Relaxed surfaces of C3V2Ti2 (Cmmm)

Miller indices refer to the conventional cell with roughly a = 6.1 Å, b = 8.1 Å, c = 3.0 Å. A slab's termination, or an adsorbate's site, needn't be the most stable one. Unless it was free, the lattice is the bulk crystal's, which may come from another functional.

A (201) slab (15 C, 10 Ti and 10 V atoms), relaxed in r2SCAN:
35
Lattice="5.8992 0 0 0.4158 5.8845 0 0 0 23.6058" pbc="T T F"
C 3.086 2.876 7.442
C 6.04 2.905 7.374
C 3.323 5.82 7.374
Ti 4.52 1.369 7.566
V 4.508 4.2 7.606
Ti 1.685 4.413 7.566
V 1.654 1.541 7.679
V 3.032 2.826 9.528
C 4.498 1.439 9.636
C 1.752 4.386 9.636
C 1.542 1.436 9.67
Ti 6.017 2.974 9.67
Ti 3.391 5.793 9.67
V 0.066 0.061 9.753
V 1.48 1.379 11.65
C 0 0 11.803
C 2.95 0 11.803
Ti 4.478 1.525 11.803
C 0.208 2.942 11.803
Ti 1.837 4.36 11.803
V 4.835 4.505 11.955
Ti 2.924 0.092 13.936
Ti 0.298 2.91 13.936
C 4.773 4.448 13.936
V 6.249 5.823 13.853
C 4.563 1.499 13.969
C 1.817 4.446 13.969
V 3.283 3.059 14.078
V 4.661 4.343 15.927
Ti 4.63 1.472 16.04
V 1.807 1.684 15.999
Ti 1.795 4.515 16.04
C 2.992 0.065 16.232
C 0.275 2.98 16.232
C 3.229 3.009 16.163

A (010) slab (12 C, 8 Ti and 8 V atoms), relaxed in r2SCAN with the first 14 atoms held:
28
Lattice="3.0104 0 0 0 6.1852 0 0 0 28.8624" pbc="T T F"
Ti 0 3.093 11.372
Ti 0 0 11.545
C 1.505 1.546 11.458
C 1.505 4.639 11.458
V 1.505 1.745 13.469
C 0 3.093 13.469
V 1.505 4.44 13.469
Ti 0 0 15.393
C 1.505 1.546 15.48
C 1.505 4.639 15.48
Ti 0 3.093 15.567
C 0 0 17.491
V 1.505 1.348 17.491
V 1.505 4.838 17.491
Ti 0 0 7.398
C 1.505 1.562 7.4
C 1.505 4.624 7.4
Ti 0 3.093 7.65
C 0 0 9.446
V 1.505 1.357 9.459
V 1.505 4.828 9.459
Ti 0 3.093 19.349
C 1.505 1.554 19.53
C 1.505 4.632 19.53
Ti 0 0 19.551
V 1.505 1.792 21.406
V 1.505 4.393 21.406
C 0 3.093 21.663
